Relaxed structures: Fm-3m HfB12(110) on Fm-3m Al(111)

3 cells of HfB12(110) on 17 of Al(111), with [001] along [2-31]; the film is strained by +2.4% and −1.1% in the plane and −0.1% along its normal. The learned potential PET-MAD placed the film on the substrate, for up to three pairs of terminations. DFT then relaxed up to 6 Å on each side of the interface, with the rest of the substrate held and the rest of the film rigid, and the same atoms of each slab alone.

The interface (102 Al, 144 B and 12 Hf atoms), relaxed in r2SCAN+rVV10:
258
Lattice="-1.4063 7.3076 0 -15.4698 -2.4359 0 0 0 35.84" pbc="T T F"
Al -14.065 -1.633 6.671
Al -11.252 -1.633 6.671
Al -15.472 0.803 6.671
Al -12.659 0.803 6.671
Al -9.846 0.803 6.671
Al -7.034 0.803 6.671
Al -4.221 0.803 6.671
Al -1.408 0.803 6.671
Al -14.065 3.239 6.671
Al -11.252 3.239 6.671
Al -8.44 3.239 6.671
Al -5.627 3.239 6.671
Al -2.814 3.239 6.671
Al -9.846 5.675 6.671
Al -7.034 5.675 6.671
Al -4.221 5.675 6.671
Al -1.408 5.675 6.671
Al -15.468 -0.816 8.989
Al -12.655 -0.816 8.989
Al -9.843 -0.816 8.989
Al -7.03 -0.816 8.989
Al -14.062 1.62 8.989
Al -11.249 1.62 8.989
Al -8.437 1.62 8.989
Al -5.624 1.62 8.989
Al -2.811 1.62 8.989
Al -15.468 4.056 8.989
Al -12.655 4.056 8.989
Al -9.843 4.056 8.989
Al -7.03 4.056 8.989
Al -4.217 4.056 8.989
Al -1.405 4.056 8.989
Al -5.624 6.492 8.989
Al -2.811 6.492 8.989
Al -14.063 0 11.286
Al -11.251 0 11.286
Al -8.438 0 11.286
Al -5.625 0 11.286
Al -2.813 0 11.286
Al 0 0 11.286
Al -15.47 2.436 11.286
Al -12.657 2.436 11.286
Al -9.844 2.436 11.286
Al -7.032 2.436 11.286
Al -4.219 2.436 11.286
Al -1.406 2.436 11.286
Al -14.063 4.872 11.286
Al -11.251 4.872 11.286
Al -8.438 4.872 11.286
Al -5.625 4.872 11.286
Al -2.813 4.872 11.286
Al -14.063 -1.624 13.582
Al -11.251 -1.624 13.582
Al -15.47 0.812 13.582
Al -12.657 0.812 13.582
Al -9.844 0.812 13.582
Al -7.032 0.812 13.582
Al -4.219 0.812 13.582
Al -1.406 0.812 13.582
Al -14.063 3.248 13.582
Al -11.251 3.248 13.582
Al -8.438 3.248 13.582
Al -5.625 3.248 13.582
Al -2.813 3.248 13.582
Al -9.844 5.684 13.582
Al -7.032 5.684 13.582
Al -4.219 5.684 13.582
Al -1.406 5.684 13.582
Al -11.246 1.497 15.727
Al -1.524 4.004 15.724
Al -9.7 4.233 15.704
Al -13.996 1.614 15.791
Al -15.487 4.116 15.838
Al -2.779 1.563 15.94
Al -5.531 1.656 15.934
Al -6.957 4.067 15.927
Al -5.589 6.466 15.927
Al -2.798 6.496 15.906
Al -12.645 -0.87 15.991
Al -6.939 -0.711 15.99
Al -8.394 1.688 15.989
Al -12.589 4.027 15.974
Al -4.227 4.058 16.013
Al -15.465 -0.77 16.079
Al -9.768 -0.785 16.285
Al -10.467 2.904 17.649
Al -15.613 2.25 17.67
Al -11.621 0.265 18.313
Al -4.261 6.562 18.334
Al -6.497 0.972 18.366
Al -4 1.847 18.445
Al -1.356 2.05 18.433
Al -2.751 4.332 18.448
Al -14.503 4.85 18.364
Al -9.374 5.602 18.373
Al -6.731 5.786 18.353
Al -1.601 6.891 18.391
Al -14.21 0.065 18.487
Al -13.023 2.564 18.509
Al -7.832 3.346 18.494
Al -11.91 5.084 18.513
Al -9.094 0.838 18.612
B -12.99 -1.036 20.11
B -7.797 -0.231 20.079
B -2.677 0.607 20.065
B -11.296 -0.846 20.216
B -6.104 -0.051 20.237
B -0.976 0.797 20.217
Hf -5.121 3.953 20.223
Hf -15.442 2.323 20.324
Hf -10.292 3.144 20.316
B -15.853 -0.092 20.633
B -10.675 0.7 20.638
B -5.538 1.529 20.581
B -16.73 4.427 20.636
B -6.391 6.021 20.608
B -3.846 1.709 20.715
B -12.974 2.683 20.694
B -7.861 3.473 20.678
B -2.682 4.316 20.666
B -15.057 4.792 20.719
B -11.573 5.242 20.69
B -9.897 5.629 20.738
B -4.73 6.438 20.702
B -14.161 0.081 20.753
B -8.978 0.846 20.81
B -4.666 0.232 21.444
B -14.959 -1.387 21.48
B -9.805 -0.582 21.528
B -6.647 2.538 21.526
B -7.056 4.748 21.538
B -11.803 1.691 21.558
B -3.239 2.964 21.623
B -1.507 3.335 21.554
B -13.995 3.797 21.638
B -12.233 3.975 21.594
B -8.832 4.627 21.639
B -3.684 5.437 21.618
B -1.919 5.593 21.56
B -13.538 1.335 21.656
B -8.37 2.129 21.672
B -4.346 4.049 22.542
Hf -12.279 -0.977 22.617
Hf -7.186 -0.146 22.631
Hf -1.989 0.651 22.619
B -16.333 2.172 22.595
B -14.658 2.421 22.586
B -11.167 2.976 22.592
B -9.496 3.234 22.575
B -6.004 3.79 22.569
B -14.889 -1.379 23.208
B -9.729 -0.567 23.239
B -4.571 0.248 23.191
B -6.694 2.382 23.338
B -7.163 4.893 23.333
B -2.019 5.706 23.349
B -13.59 1.307 23.416
B -11.852 1.57 23.357
B -8.431 2.129 23.424
B -3.282 2.935 23.393
B -1.542 3.199 23.355
B -14.057 3.816 23.416
B -12.315 4.068 23.372
B -8.899 4.625 23.415
B -3.756 5.437 23.402
B -5.649 1.337 24.136
B -3.882 1.592 24.146
B -0.493 2.156 24.144
B -6.599 6.203 24.147
B -4.84 6.497 24.144
B -14.196 -0.036 24.156
B -10.806 0.537 24.156
B -9.042 0.789 24.169
B -15.149 4.871 24.151
B -11.745 5.376 24.174
B -9.989 5.675 24.16
B -1.439 7.009 24.158
B -12.94 2.694 24.273
B -7.762 3.516 24.268
B -2.635 4.323 24.265
B -13.084 -1.084 25.056
B -11.42 -0.84 25.055
B -7.928 -0.272 25.056
B -6.263 -0.028 25.055
B -2.771 0.54 25.056
B -1.107 0.784 25.055
Hf -15.534 2.287 25.056
Hf -10.378 3.099 25.056
Hf -5.221 3.911 25.056
B -14.189 -0.001 25.942
B -10.792 0.587 25.923
B -9.033 0.81 25.942
B -5.636 1.399 25.923
B -3.876 1.623 25.942
B -0.479 2.211 25.923
B -12.958 2.701 25.936
B -7.801 3.513 25.936
B -2.644 4.325 25.936
B -15.141 4.843 25.946
B -11.73 5.337 25.937
B -9.984 5.655 25.946
B -6.573 6.149 25.937
B -4.828 6.467 25.946
B -1.417 6.961 25.937
B -14.931 -1.376 26.781
B -9.774 -0.564 26.781
B -4.618 0.248 26.781
B -13.551 1.288 26.784
B -11.819 1.606 26.817
B -8.395 2.1 26.784
B -6.662 2.418 26.817
B -3.238 2.911 26.784
B -1.506 3.23 26.817
B -14.054 3.825 26.768
B -8.897 4.636 26.768
B -3.741 5.448 26.768
B -12.318 4.08 26.881
B -7.161 4.892 26.881
B -2.005 5.704 26.881
Hf -12.248 -0.93 27.403
Hf -7.092 -0.118 27.403
Hf -1.935 0.694 27.403
B -16.258 2.179 27.654
B -11.101 2.991 27.654
B -5.945 3.803 27.654
B -14.572 2.428 27.833
B -9.415 3.24 27.833
B -4.259 4.051 27.833
B -15.208 -1.477 28.48
B -10.051 -0.665 28.48
B -4.895 0.147 28.48
B -14.006 4.031 28.521
B -8.849 4.843 28.521
B -3.693 5.655 28.521
B -13.522 1.099 28.555
B -8.365 1.911 28.555
B -3.209 2.723 28.555
B -11.833 1.863 28.768
B -6.676 2.675 28.768
B -1.52 3.487 28.768
B -12.16 3.76 28.814
B -7.003 4.572 28.814
B -1.847 5.384 28.814
B -15.775 -0.043 29.116
B -10.619 0.769 29.116
B -5.462 1.581 29.116
B -13.7 -2.051 29.212
B -8.543 -1.239 29.212
B -14.057 -0.405 29.187
B -3.386 -0.427 29.212
B -8.9 0.407 29.187
B -3.743 1.219 29.187
B -13.376 2.612 29.197
B -8.219 3.424 29.197
B -3.062 4.236 29.197
B -16.477 4.298 29.214
B -11.32 5.11 29.214
B -6.163 5.922 29.214

The strained slab of Fm-3m HfB12(110) alone (144 B and 12 Hf atoms), relaxed in r2SCAN+rVV10:
156
Lattice="-1.4063 7.3076 0 -15.4698 -2.4359 0 0 0 22.4" pbc="T T F"
Hf -15.355 2.445 6.733
Hf -10.199 3.256 6.733
Hf -5.042 4.068 6.733
B -11.234 -0.81 6.815
B -12.871 -0.683 6.764
B -6.076 0.002 6.815
B -7.712 0.13 6.763
B -0.919 0.814 6.815
B -2.555 0.943 6.763
B -14.231 0.14 6.965
B -9.074 0.95 6.965
B -3.917 1.762 6.966
B -16.651 4.508 7.046
B -11.495 5.32 7.046
B -6.338 6.132 7.046
B -15.864 0.014 7.056
B -10.708 0.826 7.056
B -5.551 1.638 7.056
B -13.108 2.727 7.092
B -7.952 3.539 7.093
B -2.795 4.351 7.093
B -15.056 4.968 7.326
B -9.9 5.78 7.326
B -4.743 6.593 7.326
B -11.823 1.898 7.915
B -6.666 2.71 7.915
B -1.51 3.522 7.915
B -12.172 3.914 7.94
B -7.016 4.726 7.939
B -1.859 5.538 7.939
B -14.987 -1.327 7.989
B -9.831 -0.516 7.989
B -4.674 0.296 7.989
B -13.502 1.316 8.046
B -8.345 2.127 8.046
B -3.189 2.94 8.046
B -13.952 3.906 8.133
B -8.796 4.718 8.133
B -3.639 5.53 8.133
B -16.284 2.217 9.026
B -14.616 2.451 8.984
B -11.127 3.029 9.025
B -9.459 3.263 8.984
B -5.971 3.841 9.025
B -4.302 4.075 8.984
Hf -12.297 -1.055 9.222
Hf -7.14 -0.242 9.222
Hf -1.984 0.57 9.222
B -14.881 -1.343 9.708
B -9.725 -0.531 9.708
B -4.568 0.281 9.708
B -13.551 1.299 9.818
B -11.823 1.611 9.792
B -8.394 2.111 9.819
B -6.667 2.423 9.791
B -3.238 2.923 9.819
B -1.51 3.235 9.791
B -12.325 4.09 9.797
B -7.169 4.902 9.797
B -2.013 5.714 9.797
B -14.058 3.812 9.912
B -8.901 4.624 9.912
B -3.745 5.436 9.912
B -14.185 0.001 10.633
B -10.795 0.571 10.625
B -9.029 0.813 10.633
B -5.639 1.383 10.625
B -3.872 1.625 10.633
B -0.482 2.195 10.625
B -11.763 5.4 10.63
B -6.606 6.212 10.63
B -1.45 7.024 10.63
B -12.927 2.7 10.739
B -7.77 3.512 10.739
B -2.614 4.324 10.739
B -15.16 4.859 10.659
B -10.003 5.671 10.659
B -4.847 6.483 10.659
B -13.086 -1.062 11.536
B -11.422 -0.819 11.535
B -7.929 -0.25 11.536
B -6.265 -0.007 11.535
B -2.773 0.562 11.536
B -1.109 0.805 11.535
Hf -15.536 2.308 11.536
Hf -10.379 3.12 11.536
Hf -5.223 3.932 11.536
B -14.191 0.02 12.423
B -10.794 0.609 12.403
B -9.034 0.832 12.423
B -5.637 1.42 12.403
B -3.878 1.644 12.423
B -0.481 2.232 12.403
B -12.959 2.723 12.416
B -7.803 3.534 12.416
B -2.646 4.346 12.416
B -15.143 4.865 12.426
B -11.732 5.359 12.417
B -9.986 5.677 12.426
B -6.575 6.171 12.417
B -4.829 6.489 12.426
B -1.419 6.982 12.417
B -14.056 3.846 13.248
B -8.899 4.658 13.248
B -3.743 5.47 13.248
B -14.933 -1.354 13.261
B -9.776 -0.542 13.261
B -4.62 0.27 13.261
B -13.553 1.309 13.264
B -11.821 1.628 13.297
B -8.396 2.121 13.264
B -6.664 2.44 13.297
B -3.24 2.933 13.264
B -1.508 3.252 13.297
B -12.32 4.102 13.361
B -7.163 4.914 13.361
B -2.006 5.726 13.361
Hf -12.25 -0.908 13.883
Hf -7.094 -0.096 13.883
Hf -1.937 0.716 13.883
B -16.26 2.2 14.134
B -11.103 3.012 14.134
B -5.947 3.824 14.134
B -14.574 2.449 14.313
B -9.417 3.261 14.313
B -4.261 4.073 14.313
B -15.21 -1.456 14.96
B -10.053 -0.644 14.96
B -4.896 0.168 14.96
B -13.524 1.121 15.035
B -8.367 1.933 15.035
B -3.211 2.745 15.035
B -14.008 4.053 15.002
B -8.851 4.864 15.002
B -3.695 5.676 15.002
B -11.835 1.885 15.248
B -6.678 2.697 15.248
B -1.521 3.509 15.248
B -12.162 3.781 15.295
B -7.005 4.593 15.295
B -1.848 5.405 15.295
B -15.777 -0.021 15.596
B -10.621 0.791 15.596
B -5.464 1.603 15.596
B -13.701 -2.029 15.692
B -8.545 -1.217 15.692
B -14.058 -0.383 15.667
B -3.388 -0.405 15.692
B -8.902 0.429 15.667
B -3.745 1.241 15.667
B -13.377 2.633 15.677
B -8.221 3.445 15.677
B -16.478 4.319 15.694
B -3.064 4.257 15.677
B -11.322 5.131 15.694
B -6.165 5.943 15.694

The interface (102 Al, 144 B and 12 Hf atoms), relaxed in r2SCAN+rVV10:
258
Lattice="-1.4063 7.3076 0 -15.4698 -2.4359 0 0 0 35.84" pbc="T T F"
Al -14.065 -1.633 6.738
Al -11.252 -1.633 6.738
Al -15.472 0.803 6.738
Al -12.659 0.803 6.738
Al -9.846 0.803 6.738
Al -7.034 0.803 6.738
Al -4.221 0.803 6.738
Al -1.408 0.803 6.738
Al -14.065 3.239 6.738
Al -11.252 3.239 6.738
Al -8.44 3.239 6.738
Al -5.627 3.239 6.738
Al -2.814 3.239 6.738
Al -9.846 5.675 6.738
Al -7.034 5.675 6.738
Al -4.221 5.675 6.738
Al -1.408 5.675 6.738
Al -15.468 -0.816 9.056
Al -12.655 -0.816 9.056
Al -9.843 -0.816 9.056
Al -7.03 -0.816 9.056
Al -14.062 1.62 9.056
Al -11.249 1.62 9.056
Al -8.437 1.62 9.056
Al -5.624 1.62 9.056
Al -2.811 1.62 9.056
Al -15.468 4.056 9.056
Al -12.655 4.056 9.056
Al -9.843 4.056 9.056
Al -7.03 4.056 9.056
Al -4.217 4.056 9.056
Al -1.405 4.056 9.056
Al -5.624 6.492 9.056
Al -2.811 6.492 9.056
Al -14.063 0 11.353
Al -11.251 0 11.353
Al -8.438 0 11.353
Al -5.625 0 11.353
Al -2.813 0 11.353
Al 0 0 11.353
Al -15.47 2.436 11.353
Al -12.657 2.436 11.353
Al -9.844 2.436 11.353
Al -7.032 2.436 11.353
Al -4.219 2.436 11.353
Al -1.406 2.436 11.353
Al -14.063 4.872 11.353
Al -11.251 4.872 11.353
Al -8.438 4.872 11.353
Al -5.625 4.872 11.353
Al -2.813 4.872 11.353
Al -14.063 -1.624 13.649
Al -11.251 -1.624 13.649
Al -15.47 0.812 13.649
Al -12.657 0.812 13.649
Al -9.844 0.812 13.649
Al -7.032 0.812 13.649
Al -4.219 0.812 13.649
Al -1.406 0.812 13.649
Al -14.063 3.248 13.649
Al -11.251 3.248 13.649
Al -8.438 3.248 13.649
Al -5.625 3.248 13.649
Al -2.813 3.248 13.649
Al -9.844 5.684 13.649
Al -7.032 5.684 13.649
Al -4.219 5.684 13.649
Al -1.406 5.684 13.649
Al -9.84 -0.853 15.857
Al -12.665 -0.784 15.915
Al -15.491 -0.737 15.94
Al -8.389 1.565 15.922
Al -7.033 4 15.932
Al -15.479 4.111 15.919
Al -6.995 -0.86 15.957
Al -14.078 1.642 15.956
Al -11.283 1.624 15.953
Al -5.614 1.589 15.981
Al -2.776 1.644 15.968
Al -12.656 4.008 15.98
Al -9.842 4.002 15.971
Al -4.205 4.071 15.993
Al -1.421 4.134 15.995
Al -5.588 6.473 15.962
Al -2.821 6.535 16.048
Al -11.147 0.004 18.081
Al -8.328 -0.039 18.135
Al -13.949 5.025 18.12
Al -15.321 -2.284 18.203
Al -9.791 2.296 18.155
Al -4.089 2.416 18.244
Al -15.334 2.659 18.246
Al -8.409 4.684 18.25
Al -5.668 4.692 18.188
Al -11.134 4.954 18.155
Al -5.518 -0.17 18.279
Al -14.055 0.198 18.282
Al -6.933 2.297 18.345
Al -1.369 2.48 18.288
Al -2.805 -0.026 18.4
Al -12.537 2.569 18.512
Al -2.622 5.016 18.563
B -15.686 1.166 19.818
B -15.112 4.502 19.849
B -14.096 1.708 19.926
B -5.432 3.014 19.859
B -7.285 0.455 20.035
B -4.287 5.635 20.046
B -6.108 5.848 19.958
B -1.22 6.327 20.032
B -11.729 -0.326 20.117
B -2.115 1.222 20.122
B -9.068 2.98 20.136
B -9.569 4.877 20.119
B -10.925 2.561 20.151
B -3.85 3.752 20.15
B -11.412 4.48 20.231
B -12.932 -1.498 20.712
B -5.814 -0.382 20.726
B -6.117 1.662 20.683
B -15.359 2.857 20.734
B -13.171 0.487 20.778
B -0.929 2.364 20.751
B -5.367 4.482 20.826
B -7.491 -1.039 20.883
B -2.431 -0.24 20.9
B -0.696 0.307 20.898
B -11.156 -1.704 21.039
B -11.522 1.141 20.977
B -7.914 1.831 20.956
B -2.728 2.625 21.051
B -10.221 3.72 21.145
B -10.355 -0.1 21.416
B -8.645 0.217 21.37
B -3.442 1.043 21.656
B -5.114 0.796 21.767
B -15.464 -0.892 21.953
B -13.779 -0.645 22
Hf -12.639 3.254 22.036
Hf -7.754 4.18 22.05
Hf -2.5 5.029 22.006
B -12.518 -1.857 22.433
B -6.406 1.886 22.488
B -1.25 2.715 22.522
B -15.371 2.877 22.462
B -5.164 4.528 22.546
B -7.628 -0.832 22.621
B -5.839 -0.568 22.605
B -2.401 -0.137 22.645
B -13.093 0.84 22.551
B -10.896 -1.242 22.729
B -0.662 0.17 22.72
B -11.312 0.848 22.712
B -8.116 1.476 22.658
B -2.945 2.385 22.734
B -10.23 3.71 22.767
B -16.021 1.536 23.409
B -14.246 1.839 23.422
B -5.787 3.149 23.428
B -14.622 4.196 23.383
B -12.294 -0.418 23.479
B -6.961 0.493 23.513
B -1.83 1.282 23.524
B -10.819 2.243 23.535
B -9.1 2.555 23.527
B -4.034 3.433 23.485
B -16.415 4.001 23.466
B -11.301 4.916 23.537
B -9.564 5.158 23.523
B -6.208 5.662 23.457
B -4.442 5.875 23.471
B -11.927 3.427 24.317
B -8.49 4 24.349
B -6.824 4.25 24.341
B -1.644 5.052 24.341
B -13.602 3.176 24.379
B -3.33 4.807 24.359
Hf -14.803 -0.749 24.522
Hf -9.475 0.066 24.52
Hf -4.425 0.875 24.476
B -12.147 -0.359 25.209
B -6.99 0.453 25.209
B -1.834 1.265 25.209
B -16.032 1.547 25.255
B -14.283 1.802 25.265
B -10.876 2.359 25.255
B -9.126 2.614 25.265
B -5.719 3.17 25.255
B -3.969 3.426 25.265
B -16.486 3.981 25.259
B -14.736 4.267 25.268
B -11.329 4.793 25.259
B -9.579 5.079 25.268
B -6.172 5.605 25.259
B -4.423 5.891 25.268
B -11.02 -1.486 26.034
B -5.863 -0.674 26.034
B -0.707 0.138 26.034
B -13.242 0.771 26.115
B -11.519 1.059 26.058
B -8.086 1.583 26.115
B -6.362 1.871 26.058
B -2.929 2.395 26.115
B -1.206 2.682 26.058
B -12.742 -1.76 26.15
B -7.585 -0.948 26.15
B -2.428 -0.136 26.15
B -15.342 2.904 26.195
B -10.185 3.716 26.195
B -5.029 4.528 26.195
Hf -12.744 3.29 26.712
Hf -7.587 4.103 26.712
Hf -2.43 4.914 26.712
B -15.621 -0.89 26.88
B -13.941 -0.645 26.858
B -10.465 -0.078 26.88
B -8.785 0.167 26.858
B -5.308 0.734 26.88
B -3.628 0.979 26.858
B -11.121 -1.525 27.786
B -5.964 -0.713 27.786
B -0.808 0.099 27.786
B -11.585 1.074 27.806
B -6.429 1.886 27.806
B -1.272 2.698 27.806
B -15.2 2.932 27.922
B -10.043 3.744 27.922
B -4.887 4.556 27.922
B -12.922 -1.542 27.967
B -7.766 -0.73 27.967
B -2.609 0.082 27.967
B -13.297 0.547 27.96
B -8.14 1.359 27.96
B -2.984 2.171 27.96
B -11.987 -0.323 28.735
B -6.831 0.489 28.735
B -1.674 1.301 28.735
B -16.594 3.997 28.719
B -11.437 4.809 28.719
B -6.281 5.621 28.719
B -16.093 1.492 28.8
B -14.425 1.596 28.827
B -10.937 2.304 28.8
B -9.269 2.407 28.827
B -5.78 3.116 28.8
B -4.112 3.219 28.827
B -14.984 4.42 28.851
B -9.828 5.232 28.851
B -4.671 6.044 28.851
Hf -14.89 -0.797 29.106
Hf -9.733 0.015 29.106
Hf -4.577 0.827 29.106
B -13.831 3.182 29.108
B -8.674 3.994 29.108
B -3.518 4.806 29.108
B -12.183 3.358 29.205
B -7.027 4.17 29.205
B -1.87 4.982 29.205

The strained slab of Fm-3m HfB12(110) alone (144 B and 12 Hf atoms), relaxed in r2SCAN+rVV10:
156
Lattice="-1.4063 7.3076 0 -15.4698 -2.4359 0 0 0 22.4" pbc="T T F"
B -15.832 1.302 6.646
B -10.675 2.114 6.646
B -14.445 2.153 6.592
B -5.519 2.926 6.646
B -9.288 2.965 6.592
B -14.827 3.824 6.589
B -4.132 3.777 6.592
B -9.671 4.636 6.588
B -4.514 5.448 6.589
B -16.471 4.08 6.724
B -11.315 4.892 6.724
B -6.159 5.703 6.723
B -12.6 -0.468 6.77
B -7.443 0.344 6.77
B -2.287 1.156 6.77
B -11.125 -1.387 7.2
B -5.968 -0.575 7.2
B -0.812 0.237 7.2
B -11.509 0.817 7.16
B -6.352 1.629 7.16
B -1.196 2.441 7.16
B -12.837 -2.017 7.269
B -7.681 -1.205 7.269
B -2.524 -0.394 7.269
B -13.341 0.947 7.3
B -8.184 1.758 7.3
B -3.028 2.571 7.3
B -15.864 2.747 7.534
B -10.708 3.559 7.534
B -5.551 4.371 7.534
B -13.863 -0.665 7.979
B -8.706 0.147 7.979
B -3.55 0.959 7.979
B -15.528 -0.918 8.076
B -10.372 -0.106 8.076
B -5.215 0.706 8.076
Hf -12.926 3.288 8.306
Hf -7.77 4.1 8.306
Hf -2.613 4.912 8.306
B -12.794 -1.862 9.034
B -7.637 -1.05 9.034
B -2.481 -0.238 9.034
B -13.3 0.783 9.063
B -8.144 1.595 9.063
B -2.987 2.407 9.063
B -11.073 -1.267 9.17
B -5.917 -0.455 9.17
B -0.76 0.357 9.17
B -11.468 0.764 9.152
B -6.311 1.575 9.152
B -1.154 2.387 9.152
B -15.777 2.793 9.218
B -10.62 3.605 9.218
B -5.464 4.417 9.218
B -14.4 1.784 9.94
B -9.244 2.596 9.94
B -4.087 3.408 9.939
B -14.833 4.161 9.933
B -9.677 4.973 9.933
B -4.52 5.785 9.933
B -12.447 -0.447 9.961
B -7.291 0.365 9.961
B -2.134 1.177 9.961
B -16.091 1.306 10.019
B -10.935 2.118 10.018
B -5.778 2.93 10.019
B -16.6 4.115 10.017
B -11.444 4.926 10.017
B -6.287 5.739 10.017
B -12.026 3.384 10.702
B -6.87 4.196 10.702
B -1.713 5.008 10.702
B -13.73 3.129 10.812
B -8.574 3.941 10.812
B -3.417 4.753 10.812
Hf -14.874 -0.785 11.075
Hf -9.718 0.027 11.075
Hf -4.561 0.839 11.075
B -12.288 -0.418 11.703
B -7.132 0.394 11.703
B -1.975 1.206 11.703
B -16.174 1.488 11.749
B -11.017 2.3 11.749
B -5.861 3.112 11.749
B -14.424 1.744 11.759
B -9.268 2.556 11.759
B -4.111 3.368 11.759
B -16.627 3.922 11.753
B -14.878 4.209 11.761
B -11.471 4.734 11.753
B -9.721 5.021 11.761
B -6.314 5.546 11.753
B -4.564 5.833 11.761
B -11.161 -1.544 12.528
B -6.005 -0.733 12.528
B -0.848 0.079 12.528
B -12.883 -1.818 12.644
B -7.727 -1.006 12.644
B -2.57 -0.194 12.644
B -13.384 0.712 12.609
B -11.66 1 12.552
B -8.227 1.524 12.609
B -6.504 1.812 12.552
B -3.071 2.336 12.609
B -1.347 2.624 12.552
B -15.484 2.846 12.689
B -10.327 3.658 12.689
B -5.17 4.47 12.689
Hf -12.885 3.232 13.206
Hf -7.729 4.044 13.206
Hf -2.572 4.856 13.206
B -14.083 -0.704 13.351
B -10.606 -0.136 13.374
B -8.926 0.108 13.351
B -5.45 0.676 13.374
B -3.77 0.92 13.351
B -0.293 1.488 13.374
B -11.262 -1.584 14.28
B -6.106 -0.772 14.28
B -0.949 0.04 14.28
B -11.727 1.015 14.3
B -6.57 1.827 14.3
B -1.414 2.639 14.3
B -15.341 2.874 14.416
B -10.185 3.686 14.416
B -5.028 4.498 14.416
B -13.064 -1.601 14.46
B -7.907 -0.789 14.46
B -2.751 0.023 14.46
B -13.439 0.489 14.454
B -8.282 1.301 14.454
B -3.125 2.112 14.454
B -12.129 -0.381 15.229
B -6.973 0.431 15.229
B -1.816 1.243 15.229
B -11.579 4.75 15.213
B -6.422 5.562 15.213
B -1.266 6.374 15.213
B -14.567 1.537 15.321
B -11.078 2.246 15.294
B -9.411 2.349 15.321
B -5.922 3.058 15.294
B -4.254 3.161 15.321
B -0.765 3.87 15.294
B -15.126 4.362 15.345
B -9.969 5.174 15.345
B -4.813 5.986 15.345
Hf -15.032 -0.855 15.6
Hf -9.875 -0.043 15.6
Hf -4.718 0.769 15.6
B -13.972 3.123 15.602
B -8.816 3.935 15.602
B -3.659 4.747 15.602
B -12.325 3.3 15.698
B -7.168 4.112 15.698
B -2.011 4.924 15.698
